Relaxed surfaces of AgCu3Sc4 (Im-3m)

Miller indices refer to the conventional cell with roughly a = 6.5 Å. A slab's termination, or an adsorbate's site, needn't be the most stable one. Unless it was free, the lattice is the bulk crystal's, which may come from another functional.

A (110) slab (3 Ag, 9 Cu and 12 Sc atoms), relaxed in r2SCAN with the first 8 atoms held:
24
Lattice="5.6942 0 0 -1.8981 5.3685 0 0 0 26.5232" pbc="T T F"
Cu 0 0 12.099
Sc 2.847 0 12.099
Sc -0.949 2.684 12.099
Ag 1.898 2.684 12.099
Sc 0.949 1.342 14.424
Cu 3.796 1.342 14.424
Cu 0 4.026 14.424
Sc 2.847 4.026 14.424
Ag 0 0 7.465
Sc 2.847 0 7.471
Sc -0.949 2.684 7.471
Cu 1.898 2.684 7.761
Cu 3.739 1.383 9.668
Cu 0.058 3.986 9.668
Sc 0.926 1.31 9.782
Sc 2.87 4.059 9.782
Sc 2.847 0 16.714
Sc -0.949 2.684 16.714
Ag 0 0 16.871
Cu 1.898 2.684 16.917
Cu 3.779 1.354 18.814
Cu 0.017 4.015 18.814
Sc 0.973 1.375 19.141
Sc 2.824 3.993 19.141

A (211) slab (4 Ag, 12 Cu and 16 Sc atoms), relaxed in r2SCAN with the first 12 atoms held:
32
Lattice="5.6942 0 0 0 9.2985 0 0 0 25.637" pbc="T T F"
Cu 0 0 11.476
Sc 2.847 0 11.476
Ag 0 4.649 11.476
Sc 2.847 4.649 11.476
Sc 0.949 2.325 12.819
Cu 3.796 2.325 12.819
Sc 0.949 6.974 12.819
Cu 3.796 6.974 12.819
Ag 1.898 0 14.161
Sc 4.745 0 14.161
Cu 1.898 4.649 14.161
Sc 4.745 4.649 14.161
Sc 2.961 2.475 7.524
Cu 0.16 2.411 7.885
Ag 3.88 0.149 8.791
Sc 1.077 4.786 8.778
Sc 1.038 9.251 8.841
Cu 3.919 4.434 9.022
Cu 1.94 2.371 9.995
Sc 4.598 6.984 10.098
Sc 4.809 2.285 10.214
Cu 1.74 7.009 10.291
Cu 0.158 2.359 15.346
Sc 2.783 6.935 15.423
Sc 2.994 2.334 15.539
Cu 5.652 7.02 15.642
Cu 3.673 9.084 16.615
Sc 0.86 4.602 16.796
Ag 3.713 4.798 16.846
Sc 0.821 0.137 16.859
Cu 1.738 7.06 17.752
Sc 4.632 7.124 18.113

A (321) slab (6 Ag, 18 Cu and 24 Sc atoms), relaxed in r2SCAN with the first 16 atoms held:
48
Lattice="5.6942 0 0 -1.8981 14.2037 0 0 0 24.5649" pbc="T T F"
Sc 0.949 3.551 10.965
Cu 3.796 3.551 10.965
Cu 0 10.653 10.965
Sc 2.847 10.653 10.965
Cu 1.898 1.015 11.843
Sc 4.745 1.015 11.843
Sc 0.949 8.116 11.843
Ag 3.796 8.116 11.843
Cu 1.898 5.58 12.722
Sc 4.745 5.58 12.722
Sc 0.949 12.682 12.722
Cu 3.796 12.682 12.722
Ag 0 3.044 13.6
Sc 2.847 3.044 13.6
Sc -0.949 10.146 13.6
Cu 1.898 10.146 13.6
Sc 3.096 13.863 7.525
Sc 1.046 6.842 7.561
Cu 3.928 6.405 7.809
Cu 0.156 13.443 7.817
Ag 2.016 4.239 8.305
Sc 1.083 10.983 8.32
Sc 4.873 3.95 8.384
Cu 3.973 11.422 8.551
Sc -1.104 8.695 9.11
Sc 2.73 1.548 9.167
Cu -0.124 1.487 9.374
Cu 1.715 8.58 9.386
Cu 0.003 6.146 9.944
Ag 1.98 13.184 9.98
Sc 2.856 6.055 10.135
Sc -0.869 13.196 10.195
Sc 0.913 0.472 14.381
Sc 2.74 7.594 14.465
Cu 3.771 0.573 14.601
Cu -0.138 7.587 14.554
Cu 3.959 5.141 15.188
Sc 2.833 12.168 15.346
Sc 1.092 5.041 15.405
Ag -0.033 12.195 15.462
Cu 1.743 2.337 15.988
Cu 3.759 9.452 15.965
Sc 0.864 9.641 16.179
Sc 4.582 2.693 16.276
Cu 5.564 0.242 16.698
Sc 2.741 0.092 17.047
Sc 4.659 6.952 16.982
Ag 1.833 7.221 17.075

A (100) slab (4 Ag, 12 Cu and 16 Sc atoms), relaxed in r2SCAN with the first 16 atoms held:
32
Lattice="6.575 0 0 0 6.575 0 0 0 26.4063" pbc="T T F"
Sc 1.644 1.644 10.738
Sc 4.931 1.644 10.738
Sc 1.644 4.931 10.738
Sc 4.931 4.931 10.738
Ag 0 0 12.381
Cu 3.288 0 12.381
Cu 0 3.288 12.381
Cu 3.288 3.288 12.381
Sc 1.644 1.644 14.025
Sc 4.931 1.644 14.025
Sc 1.644 4.931 14.025
Sc 4.931 4.931 14.025
Cu 0 0 15.669
Cu 3.288 0 15.669
Cu 0 3.288 15.669
Ag 3.288 3.288 15.669
Sc 1.591 1.591 7.552
Sc 4.984 1.591 7.552
Sc 1.591 4.984 7.552
Sc 4.984 4.984 7.552
Cu 3.288 0 8.979
Cu 0 3.288 8.979
Ag 3.288 3.288 8.973
Cu 0 0 9.083
Sc 1.624 1.624 17.334
Sc 4.951 1.624 17.334
Sc 1.624 4.951 17.334
Sc 4.951 4.951 17.334
Cu 3.288 3.288 18.745
Cu 3.288 0 18.778
Cu 0 3.288 18.778
Ag 0 0 19.117
